Relaxed surfaces of NdNiSi (I41md)

Miller indices refer to the conventional cell with roughly a = 4.1 Å, c = 14.0 Å. A slab's termination, or an adsorbate's site, needn't be the most stable one. Unless it was free, the lattice is the bulk crystal's, which may come from another functional.

A (112) slab (6 Nd, 6 Ni and 6 Si atoms), relaxed in RPBE with the first 10 atoms held:
18
Lattice="5.8794 0 0 0 7.5744 0 0 0 21.8573" pbc="T T F"
Si 4.41 1.626 6.643
Si -0.001 5.413 6.643
Nd 1.508 2.633 6.991
Nd 2.901 6.42 6.991
Ni 0.009 0.014 7.362
Ni 4.4 3.802 7.362
Si 1.47 0.449 9.219
Si 2.94 4.236 9.219
Nd 4.41 1.488 9.657
Nd 0 5.275 9.657
Ni 1.511 2.594 10.181
Ni 2.898 6.381 10.181
Si 0.106 3.125 11.957
Si 4.303 6.913 11.957
Nd 1.386 0.34 12.252
Nd 3.024 4.127 12.252
Ni 4.513 1.501 12.634
Ni 5.776 5.289 12.634

A (112) slab (6 Nd, 6 Ni and 6 Si atoms), relaxed in RPBE with the first 10 atoms held:
18
Lattice="5.8794 0 0 0 7.5744 0 0 0 21.8573" pbc="T T F"
Ni 4.515 1.508 6.717
Ni 5.774 5.296 6.717
Nd 1.397 0.353 7.118
Nd 3.013 4.141 7.118
Si 0.1 3.133 7.402
Si 4.31 6.92 7.402
Ni 1.47 2.631 9.219
Ni 2.94 6.418 9.219
Nd 4.41 1.488 9.701
Nd 0 5.275 9.701
Si 1.487 0.453 10.211
Si 2.923 4.24 10.211
Ni 0.003 0.013 12.021
Ni 4.406 3.801 12.021
Nd 1.5 2.636 12.408
Nd 2.909 6.424 12.408
Si 4.402 1.626 12.727
Si 0.007 5.413 12.727

A (112) slab with H added as an adsorbate (1 H, 6 Nd, 6 Ni and 6 Si atoms), relaxed in RPBE with the first 10 atoms held:
19
Lattice="5.8794 0 0 0 7.5744 0 0 0 21.8573" pbc="T T F"
Si 4.41 1.626 6.643
Si -0.001 5.413 6.643
Nd 1.508 2.633 6.991
Nd 2.901 6.42 6.991
Ni 0.009 0.014 7.362
Ni 4.4 3.802 7.362
Si 1.47 0.449 9.219
Si 2.94 4.236 9.219
Nd 4.41 1.488 9.657
Nd 0 5.275 9.657
Ni 1.496 2.608 10.145
Ni 2.924 6.404 10.175
Si 0.023 3.069 11.899
Si 4.373 6.937 11.921
Nd 1.404 0.417 12.307
Nd 2.965 4.127 12.289
Ni 5.749 5.24 12.614
Ni 4.358 1.527 12.705
H 2.998 1.935 13.474

A (112) slab with H added as an adsorbate (1 H, 6 Nd, 6 Ni and 6 Si atoms), relaxed in RPBE with the first 10 atoms held:
19
Lattice="5.8794 0 0 0 7.5744 0 0 0 21.8573" pbc="T T F"
Ni 4.515 1.508 6.717
Ni 5.774 5.296 6.717
Nd 1.397 0.353 7.118
Nd 3.013 4.141 7.118
Si 0.1 3.133 7.402
Si 4.31 6.92 7.402
Ni 1.47 2.631 9.219
Ni 2.94 6.418 9.219
Nd 4.41 1.488 9.701
Nd 0 5.275 9.701
Si 1.498 0.46 10.238
Si 2.93 4.226 10.201
Ni 4.364 3.745 12.038
Ni 0.005 7.534 12.025
Nd 1.543 2.627 12.437
Nd 2.907 6.387 12.391
Si 4.453 1.58 12.737
Si 5.866 5.344 12.704
H 3.182 1.069 13.609

A (112) slab with H added as an adsorbate (1 H, 6 Nd, 6 Ni and 6 Si atoms), relaxed in RPBE with the first 10 atoms held:
19
Lattice="5.8794 0 0 0 7.5744 0 0 0 21.8573" pbc="T T F"
Si 4.41 1.626 6.643
Si -0.001 5.413 6.643
Nd 1.508 2.633 6.991
Nd 2.901 6.42 6.991
Ni 0.009 0.014 7.362
Ni 4.4 3.802 7.362
Si 1.47 0.449 9.219
Si 2.94 4.236 9.219
Nd 4.41 1.488 9.657
Nd 0 5.275 9.657
Ni 1.501 2.597 10.148
Ni 2.873 6.374 10.196
Si 0.058 3.111 11.888
Si 4.309 6.946 11.936
Nd 3.045 4.109 12.239
Nd 1.421 0.372 12.354
Ni 5.843 5.316 12.495
Ni 4.741 1.406 12.876
H 5.741 1.254 14.073

A (112) slab with N added as an adsorbate (1 N, 6 Nd, 6 Ni and 6 Si atoms), relaxed in RPBE with the first 10 atoms held:
19
Lattice="5.8794 0 0 0 7.5744 0 0 0 21.8573" pbc="T T F"
Ni 4.515 1.508 6.717
Ni 5.774 5.296 6.717
Nd 1.397 0.353 7.118
Nd 3.013 4.141 7.118
Si 0.1 3.133 7.402
Si 4.31 6.92 7.402
Ni 1.47 2.631 9.219
Ni 2.94 6.418 9.219
Nd 4.41 1.488 9.701
Nd 0 5.275 9.701
Si 1.486 0.446 10.216
Si 2.955 4.219 10.162
Ni 4.464 3.775 11.945
Ni 0.001 0.016 11.974
Nd 2.896 6.367 12.468
Nd 1.555 2.744 12.584
Si 4.478 1.633 12.761
Si 5.827 5.45 12.813
N 1.417 4.9 13.474

A (112) slab with N added as an adsorbate (1 N, 6 Nd, 6 Ni and 6 Si atoms), relaxed in RPBE with the first 10 atoms held:
19
Lattice="5.8794 0 0 0 7.5744 0 0 0 21.8573" pbc="T T F"
Si 4.41 1.626 6.643
Si -0.001 5.413 6.643
Nd 1.508 2.633 6.991
Nd 2.901 6.42 6.991
Ni 0.009 0.014 7.362
Ni 4.4 3.802 7.362
Si 1.47 0.449 9.219
Si 2.94 4.236 9.219
Nd 4.41 1.488 9.657
Nd 0 5.275 9.657
Ni 1.565 2.588 10.2
Ni 2.908 6.384 10.163
Si 0.156 3.064 11.99
Si 4.324 6.901 11.965
Nd 1.395 0.264 12.27
Ni 4.368 1.569 12.348
Nd 3.012 4.199 12.377
Ni 5.865 5.403 12.717
N 0.901 3.959 13.313
